Relaxed point defects in NS2O (P-1)

Each is one defect in a periodic cell, named by the atoms that it adds and removes. Nearby atoms may have rearranged, and its site needn't be the most stable one. Unless it was free, the lattice is the bulk crystal's, which may come from another functional.

F in place of one O atom (FN16O15S32, charge +1), loosely relaxed in r2SCAN+rVV10:
64
Lattice="6.4787 7.6048 -0.1892 -0.4881 -3.6919 9.5176 9.7873 -7.4621 0.1805" pbc="T T T"
O 5.385 2.409 0.7
O 9.521 2.414 0.686
O 7.125 -5.186 0.81
O 10.925 -5.135 0.777
S 5.112 -0.641 1.323
S 9.181 -0.618 1.313
S 1.014 -0.669 1.381
S 13.25 -0.566 1.37
S 4.409 2.049 1.731
S 8.524 2.078 1.704
S 12.61 2.145 1.666
S 10.07 -5.444 1.928
S 6.668 5.246 1.949
N 8.311 0.599 2.039
S 4.275 -2.332 2.072
S 8.31 -2.296 2.053
N 4.23 0.563 2.062
N 12.396 0.683 2.068
S 12.391 -2.212 2.176
N 9.955 -6.919 2.343
N 7.46 5.081 3.403
N 5.033 -2.472 3.545
N 8.997 -2.427 3.556
N 13.168 -2.357 3.65
O 6.173 2.94 3.936
O 10.273 2.969 3.959
O 7.87 -4.649 4.162
O 11.864 -4.479 4.193
S 7.19 3.904 4.358
S 4.764 -3.609 4.543
S 8.756 -3.548 4.573
S 12.874 -3.513 4.628
S 7.017 0.011 4.945
S 11.061 -0.005 4.936
S 8.551 -7.633 5.048
S 2.985 0.021 4.98
F 9.68 -6.522 5.319
O 12.188 0.867 5.298
O 4.009 0.988 5.389
O 7.989 1.021 5.378
N 2.617 -1.07 6
N 6.703 -1.103 5.955
N 10.673 -1.067 5.978
N 8.523 -8.579 6.201
N 5.828 3.358 7.236
N 3.337 -4.125 7.444
S 11.447 -1.205 7.443
N 7.445 -4.118 7.453
N 11.524 -4.085 7.489
S 3.348 -1.237 7.485
S 7.411 -1.23 7.454
S 9.206 -8.848 7.633
S 5.653 1.877 7.604
S 7.281 -5.61 7.749
S 3.156 -5.612 7.763
S 11.39 -5.584 7.774
S 14.703 -2.914 8.127
S 2.475 -2.921 8.206
S 6.555 -2.916 8.183
S 10.608 -2.895 8.198
O 4.648 1.557 8.613
O 8.644 1.64 8.592
O 6.288 -6.005 8.75
O 10.358 -6.017 8.723

F in place of one O atom (FN16O15S32, charge -1), loosely relaxed in r2SCAN+rVV10:
64
Lattice="6.4787 7.6048 -0.1892 -0.4881 -3.6919 9.5176 9.7873 -7.4621 0.1805" pbc="T T T"
O 5.485 2.35 0.686
O 9.35 2.487 0.778
O 7.05 -5.084 0.902
O 11.364 -5.069 0.891
S 5.139 -0.679 1.31
S 1.08 -0.616 1.269
S 9.138 -0.537 1.355
S 13.25 -0.515 1.356
S 12.535 2.169 1.73
S 10.254 -5.369 1.807
S 4.548 2.035 1.768
S 8.37 2.128 1.804
S 6.777 5.308 1.852
S 4.225 -2.335 2.041
N 9.965 -6.838 2.112
S 8.345 -2.258 2.065
S 12.382 -2.2 2.084
N 4.341 0.552 2.097
N 8.216 0.634 2.11
N 12.347 0.687 2.067
N 7.585 5.196 3.327
N 4.958 -2.508 3.521
N 9.104 -2.415 3.536
N 13.023 -2.276 3.612
O 10.127 2.982 3.93
O 7.852 -4.564 4.129
O 5.861 3.483 4.093
O 11.913 -4.511 4.152
S 4.641 -3.626 4.524
S 8.839 -3.56 4.526
S 6.924 4.426 4.495
S 12.788 -3.421 4.601
S 2.949 -0.062 4.986
S 6.893 0.063 4.963
S 10.969 0.106 4.963
S 8.472 -7.69 5.189
F 9.788 -6.593 5.369
O 3.917 0.952 5.42
O 7.85 1.082 5.395
O 5.495 -6.506 5.531
N 8.954 -9.039 5.853
N 6.668 -1.13 5.903
N 2.649 -1.19 5.984
N 10.7 -1.023 5.971
N 7.663 -4.217 7.415
N 11.427 -4.073 7.423
S 7.412 -1.332 7.379
S 11.504 -1.179 7.422
N 5.828 3.11 7.442
N 3.436 -4.222 7.452
S 3.36 -1.327 7.477
S 9.213 -9.068 7.57
S 3.261 -5.711 7.772
S 7.542 -5.705 7.783
S 11.301 -5.555 7.786
S 5.507 1.677 7.87
S 6.612 -3.071 8.028
S 14.661 -3.051 8.039
S 2.539 -3.038 8.195
S 10.641 -2.836 8.21
O 8.757 1.524 8.604
O 6.426 -6.065 8.665
O 4.308 1.463 8.696
O 10.427 -5.905 8.908

F in place of one O atom (FN16O15S32, atomic moments summing to 0.7 μB), loosely relaxed in r2SCAN+rVV10:
64
Lattice="6.4787 7.6048 -0.1892 -0.4881 -3.6919 9.5176 9.7873 -7.4621 0.1805" pbc="T T T"
O 5.44 2.376 0.688
O 9.458 2.426 0.683
O 6.977 -5.113 0.89
F 11.344 -4.988 0.921
S 1.09 -0.695 1.327
S 5.129 -0.658 1.326
S 9.188 -0.616 1.329
S 13.234 -0.531 1.366
S 9.94 -5.454 1.706
S 4.453 2.043 1.719
S 8.479 2.076 1.715
S 12.479 2.148 1.737
S 6.639 5.287 1.897
S 4.268 -2.328 2.084
S 8.336 -2.299 2.062
S 12.416 -2.223 2.115
N 4.256 0.561 2.054
N 8.308 0.595 2.06
N 12.328 0.665 2.089
N 10.129 -6.862 2.274
N 7.421 5.082 3.352
N 9.085 -2.464 3.539
N 5.026 -2.479 3.556
N 13.169 -2.357 3.595
O 6.109 2.97 3.953
O 10.184 3.022 3.96
O 7.847 -4.632 4.071
O 11.872 -4.483 4.151
S 7.136 3.943 4.342
S 8.821 -3.626 4.508
S 4.72 -3.605 4.556
S 12.865 -3.498 4.581
S 2.92 -0.029 4.926
S 6.993 0.017 4.96
S 11.049 0.036 4.956
S 8.705 -7.529 5.185
O 3.924 0.952 5.349
O 7.982 1.015 5.383
O 12.046 1.029 5.367
O 9.691 -6.528 5.605
N 2.619 -1.163 5.918
N 6.696 -1.116 5.952
N 10.744 -1.088 5.958
N 8.375 -8.645 6.19
N 5.791 3.392 7.26
N 3.399 -4.209 7.434
N 7.467 -4.158 7.429
S 3.378 -1.314 7.393
S 7.43 -1.265 7.436
S 11.485 -1.231 7.44
N 11.536 -4.118 7.467
S 5.599 1.907 7.6
S 9.092 -8.782 7.68
S 3.217 -5.689 7.786
S 7.287 -5.641 7.767
S 11.384 -5.601 7.812
S 2.52 -2.987 8.146
S 6.579 -2.955 8.163
S 10.632 -2.916 8.179
S 14.711 -2.875 8.201
O 4.608 1.581 8.63
O 8.71 1.582 8.627
O 6.298 -5.987 8.79
O 10.397 -5.967 8.831

F in place of one O atom (FN16O15S32, charge +1), relaxed in HSE06:
64
Lattice="6.4787 7.6048 -0.1892 -0.4881 -3.6919 9.5176 9.7873 -7.4621 0.1805" pbc="T T T"
O 5.381 2.4 0.729
O 9.518 2.402 0.716
O 7.123 -5.203 0.841
O 10.932 -5.146 0.811
S 5.124 -0.653 1.343
S 9.195 -0.633 1.334
S 1.036 -0.681 1.394
S 13.265 -0.582 1.391
S 4.414 2.029 1.739
S 8.529 2.058 1.715
S 12.614 2.121 1.674
S 10.087 -5.467 1.943
S 6.656 5.268 1.948
N 8.334 0.594 2.033
S 4.258 -2.314 2.071
S 8.298 -2.283 2.054
N 4.25 0.559 2.054
N 12.416 0.673 2.059
S 12.371 -2.197 2.18
N 9.986 -6.927 2.336
N 7.436 5.071 3.393
N 5 -2.483 3.538
N 8.98 -2.43 3.547
N 13.14 -2.368 3.643
O 6.166 2.961 3.93
O 3.792 -4.621 4.14
O 7.873 -4.625 4.159
O 11.852 -4.467 4.19
S 7.177 3.912 4.339
S 4.751 -3.604 4.527
S 8.751 -3.535 4.553
S 12.855 -3.509 4.606
S 2.997 0.011 4.997
S 7.029 0.003 4.964
S 11.069 -0.003 4.956
S 8.564 -7.636 5.066
F 9.672 -6.542 5.344
O 12.189 0.855 5.304
O 4.011 0.968 5.394
O 7.993 1.003 5.381
N 2.642 -1.067 6.004
N 6.724 -1.099 5.959
N 10.699 -1.055 5.984
N 8.542 -8.568 6.213
N 5.805 3.371 7.241
N 3.329 -4.123 7.449
S 7.423 -1.248 7.448
S 11.466 -1.225 7.438
N 7.423 -4.114 7.454
N 11.503 -4.08 7.494
S 3.368 -1.255 7.478
S 9.207 -8.865 7.634
S 5.646 1.906 7.596
S 7.269 -5.587 7.742
S 3.158 -5.594 7.756
S 11.379 -5.56 7.769
S 14.68 -2.898 8.102
S 2.473 -2.913 8.183
S 6.54 -2.908 8.162
S 10.596 -2.884 8.18
O 4.649 1.579 8.585
O 8.656 1.649 8.567
O 6.288 -5.997 8.723
O 10.357 -6.002 8.695

F in place of one O atom (FN16O15S32, atomic moments summing to 0.7 μB), loosely relaxed in HSE06:
64
Lattice="6.4787 7.6048 -0.1892 -0.4881 -3.6919 9.5176 9.7873 -7.4621 0.1805" pbc="T T T"
O 5.423 2.38 0.737
O 9.46 2.432 0.736
O 7.048 -5.136 0.924
O 11.164 -5.087 0.906
S 1.084 -0.668 1.347
S 5.146 -0.667 1.344
S 9.188 -0.604 1.325
S 13.256 -0.573 1.377
S 4.45 2.019 1.745
S 8.479 2.07 1.736
S 12.56 2.114 1.75
S 10.169 -5.445 1.895
S 6.708 5.269 1.872
S 8.336 -2.278 2.036
N 8.307 0.6 2.042
S 4.265 -2.32 2.064
S 12.38 -2.224 2.11
N 4.283 0.55 2.059
N 12.391 0.65 2.081
N 9.994 -6.91 2.218
N 7.418 5.122 3.357
N 4.985 -2.49 3.541
N 9.037 -2.421 3.522
N 13.105 -2.385 3.586
O 10.173 3.027 3.941
O 6.077 3.069 3.965
O 7.84 -4.56 4.142
O 11.837 -4.487 4.179
S 7.07 4.047 4.365
S 4.683 -3.597 4.531
S 8.776 -3.522 4.527
S 12.824 -3.501 4.573
S 2.979 -0.024 4.993
S 6.981 0.03 4.973
S 11.008 0.056 4.98
S 8.505 -7.64 5.1
F 9.757 -6.612 5.394
O 3.965 0.96 5.395
O 7.96 1.021 5.372
O 12.017 1.022 5.367
N 2.672 -1.127 5.986
N 6.706 -1.091 5.953
N 10.732 -1.061 5.968
N 8.631 -8.814 6.063
N 5.825 3.339 7.336
N 7.467 -4.143 7.416
S 7.432 -1.273 7.426
S 11.5 -1.229 7.423
N 3.375 -4.172 7.459
N 11.501 -4.099 7.468
S 3.387 -1.303 7.464
S 9.123 -8.846 7.645
S 7.319 -5.615 7.723
S 5.63 1.88 7.668
S 3.212 -5.641 7.772
S 11.349 -5.567 7.791
S 6.574 -2.945 8.129
S 14.692 -2.892 8.138
S 2.507 -2.96 8.176
S 10.637 -2.879 8.172
O 4.598 1.543 8.627
O 8.724 1.595 8.594
O 6.341 -5.996 8.718
O 10.362 -5.941 8.782

F in place of one O atom (FN16O15S32, charge -1), loosely relaxed in HSE06:
64
Lattice="6.4787 7.6048 -0.1892 -0.4881 -3.6919 9.5176 9.7873 -7.4621 0.1805" pbc="T T T"
O 5.488 2.361 0.725
O 9.352 2.473 0.801
O 7.053 -5.085 0.924
O 11.326 -5.043 0.9
S 5.152 -0.669 1.341
S 1.072 -0.613 1.291
S 9.155 -0.543 1.385
S 13.278 -0.519 1.414
S 12.536 2.163 1.722
S 10.242 -5.366 1.809
S 4.554 2.037 1.783
S 8.384 2.113 1.815
S 6.759 5.34 1.889
N 9.975 -6.82 2.1
S 4.207 -2.292 2.056
S 8.321 -2.235 2.074
S 12.361 -2.162 2.122
N 4.359 0.571 2.097
N 8.246 0.636 2.119
N 12.368 0.701 2.062
N 7.593 5.197 3.336
N 4.929 -2.489 3.527
N 9.077 -2.438 3.53
N 12.985 -2.281 3.647
O 10.141 3.009 3.923
O 7.814 -4.545 4.114
O 11.933 -4.519 4.133
O 5.884 3.545 4.135
S 4.628 -3.598 4.515
S 8.812 -3.571 4.5
S 6.956 4.465 4.528
S 12.782 -3.437 4.598
S 2.974 -0.067 5.011
S 6.919 0.047 4.986
S 10.984 0.107 4.99
S 8.582 -7.836 5.085
F 9.797 -6.693 5.327
O 3.95 0.926 5.422
O 7.85 1.069 5.41
O 5.501 -6.517 5.545
N 9.1 -9.149 5.804
N 6.708 -1.123 5.925
N 2.697 -1.179 6
N 10.729 -1.014 5.979
N 7.565 -4.194 7.413
N 11.386 -4.078 7.419
S 7.43 -1.321 7.4
S 11.531 -1.212 7.413
S 9.245 -9.132 7.489
N 3.407 -4.226 7.462
S 3.418 -1.362 7.471
N 5.8 3.115 7.465
S 7.424 -5.67 7.72
S 3.235 -5.697 7.759
S 11.249 -5.544 7.755
S 5.506 1.694 7.869
S 14.623 -3.048 7.99
S 6.591 -3.02 8.064
S 2.536 -3.022 8.183
S 10.627 -2.831 8.192
O 6.373 -6.045 8.643
O 4.304 1.447 8.646
O 8.755 1.53 8.584
O 10.384 -5.897 8.859

One interstitial H atom (HN16O16S32, charge +1), loosely relaxed in r2SCAN+rVV10:
65
Lattice="6.4787 7.6048 -0.1892 -0.4881 -3.6919 9.5176 9.7873 -7.4621 0.1805" pbc="T T T"
H 10.999 -3.837 0.218
O 11.074 -4.832 0.65
O 5.536 2.433 0.72
O 9.526 2.397 0.65
O 7.143 -5.176 0.927
S 5.156 -0.622 1.333
S 1.167 -0.483 1.272
S 9.186 -0.612 1.367
S 13.28 -0.513 1.465
S 4.522 2.093 1.72
S 8.533 2.1 1.686
S 12.561 2.164 1.717
S 10.05 -5.231 1.76
S 6.741 5.458 1.865
N 4.295 0.612 2.045
N 10.082 -6.702 2.067
S 4.268 -2.29 2.078
S 8.295 -2.274 2.105
N 8.323 0.63 2.062
N 12.343 0.702 2.121
S 12.413 -2.187 2.19
N 7.49 5.303 3.336
N 5.023 -2.466 3.549
N 9.019 -2.435 3.595
N 13.142 -2.415 3.663
O 10.186 3.024 3.937
O 6.212 3.167 3.898
O 11.804 -4.557 3.989
O 7.838 -4.644 4.096
S 7.204 4.153 4.32
S 4.72 -3.605 4.537
S 12.804 -3.631 4.541
S 8.757 -3.598 4.563
S 2.933 0.01 4.947
S 10.956 -0.126 5.035
S 6.982 0.016 4.978
S 8.601 -7.483 5.128
O 11.942 0.873 5.447
O 7.974 1.01 5.399
O 3.861 1.053 5.399
O 9.661 -6.576 5.586
N 2.708 -1.168 5.905
N 10.692 -1.286 6.012
N 6.696 -1.136 5.956
N 8.278 -8.665 6.058
N 5.809 3.294 7.191
N 7.43 -4.212 7.448
S 3.461 -1.338 7.378
S 7.455 -1.308 7.426
S 9.081 -8.885 7.493
N 3.419 -4.25 7.452
S 11.472 -1.454 7.467
N 11.401 -4.363 7.612
S 5.614 1.835 7.614
S 7.22 -5.693 7.785
S 3.16 -5.705 7.858
S 11.376 -5.839 7.956
S 2.568 -2.99 8.131
S 14.711 -2.942 8.08
S 6.582 -2.979 8.177
S 10.574 -3.1 8.279
O 4.637 1.576 8.677
O 8.62 1.665 8.698
O 6.238 -6.033 8.817
O 10.47 -6.257 9.086

One interstitial H atom (HN16O16S32, charge -1), loosely relaxed in r2SCAN+rVV10:
65
Lattice="6.4787 7.6048 -0.1892 -0.4881 -3.6919 9.5176 9.7873 -7.4621 0.1805" pbc="T T T"
O 4.659 2.063 -0.045
H 1.784 0.204 0.353
O 11.035 -5.104 0.802
O 7.047 -5.064 0.987
O 9.577 2.434 0.983
S 1.251 -0.62 1.276
S 5.336 -0.558 1.338
S 9.322 -0.638 1.386
S 13.348 -0.524 1.403
S 4.377 2.085 1.403
S 6.347 3.887 1.391
S 10.204 -5.452 1.968
S 6.107 -5.445 2.045
S 8.487 -2.348 2.087
S 12.519 -2.222 2.123
N 4.557 0.722 2.116
S 8.675 2.023 2.068
S 4.482 -2.173 2.189
N 12.467 0.667 2.173
N 10.201 -6.954 2.322
N 8.523 0.511 2.29
N 6.956 4.535 2.762
N 9.208 -2.476 3.578
N 5.279 -2.331 3.649
N 13.25 -2.346 3.612
O 11.928 -4.451 4.136
O 7.915 -4.593 4.212
S 6.772 3.955 4.185
O 3.914 -4.391 4.296
O 5.879 2.784 4.284
S 8.896 -3.574 4.603
S 12.93 -3.486 4.594
S 2.948 0.1 4.607
S 4.953 -3.428 4.674
S 7.098 0.173 5.133
S 11.097 0.169 5.08
S 8.74 -7.596 5.18
N 2.58 -1.191 5.359
O 3.791 1.033 5.358
O 9.765 -6.619 5.562
O 8.098 1.151 5.572
O 5.693 -6.516 5.654
N 6.764 -0.952 6.127
N 10.735 -0.925 6.096
N 8.37 -8.654 6.228
S 3.104 -1.367 6.941
N 3.455 -4.216 7.38
N 11.433 -3.987 7.449
N 7.549 -3.995 7.518
S 2.218 -3.114 7.463
N 5.702 3.378 7.472
S 7.438 -1.112 7.635
S 11.506 -1.112 7.561
S 9.066 -8.788 7.731
S 11.312 -5.488 7.722
S 5.391 1.894 7.69
S 7.48 -5.503 7.773
S 3.405 -5.575 8.085
S 6.6 -2.848 8.273
S 10.636 -2.789 8.29
S 14.597 -2.831 8.276
O 4.208 1.566 8.488
O 8.663 1.729 8.656
O 6.542 -5.978 8.791
O 10.434 -5.897 8.821

One interstitial H atom (HN16O16S32, atomic moments summing to 0.7 μB), loosely relaxed in r2SCAN+rVV10:
65
Lattice="6.4787 7.6048 -0.1892 -0.4881 -3.6919 9.5176 9.7873 -7.4621 0.1805" pbc="T T T"
H 11.182 -4.03 0.238
O 9.477 2.4 0.644
O 11.304 -4.93 0.669
O 5.42 2.407 0.659
O 6.886 -5.142 0.83
S 5.115 -0.63 1.346
S 1.133 -0.494 1.307
S 9.139 -0.605 1.378
S 13.245 -0.52 1.448
S 9.964 -5.257 1.597
S 4.453 2.084 1.712
S 8.484 2.115 1.683
S 12.439 2.15 1.73
S 6.692 5.455 1.853
S 4.239 -2.293 2.107
S 8.25 -2.259 2.119
N 4.269 0.607 2.074
N 8.28 0.646 2.069
N 10.137 -6.669 2.227
S 12.424 -2.208 2.204
N 12.327 0.681 2.155
N 7.418 5.245 3.336
N 5.012 -2.47 3.568
N 9.034 -2.458 3.573
N 13.201 -2.391 3.661
O 6.174 3.069 3.877
O 10.182 3.014 3.958
O 7.83 -4.658 4.066
O 11.883 -4.512 4.196
S 7.148 4.081 4.301
S 8.811 -3.659 4.503
S 4.718 -3.613 4.554
S 12.905 -3.555 4.624
S 2.943 -0.016 4.936
S 11.003 -0.088 4.996
S 6.976 0.014 4.969
S 8.699 -7.478 5.151
O 11.984 0.915 5.418
O 3.941 0.966 5.374
O 7.975 1.003 5.385
O 9.679 -6.511 5.659
N 2.657 -1.173 5.907
N 6.689 -1.134 5.949
N 10.709 -1.228 5.985
N 8.353 -8.645 6.093
N 5.806 3.337 7.26
N 3.416 -4.25 7.43
N 7.434 -4.204 7.443
S 3.422 -1.348 7.376
S 7.442 -1.301 7.423
S 11.44 -1.364 7.47
S 9.068 -8.836 7.577
N 11.462 -4.275 7.557
S 5.626 1.87 7.673
S 3.223 -5.723 7.805
S 7.238 -5.687 7.785
S 11.451 -5.758 7.889
S 2.546 -3.012 8.13
S 14.675 -2.911 8.109
S 6.567 -2.975 8.162
S 10.581 -3.048 8.233
O 4.58 1.589 8.666
O 8.715 1.572 8.651
O 6.246 -6.019 8.81
O 10.55 -6.221 8.977
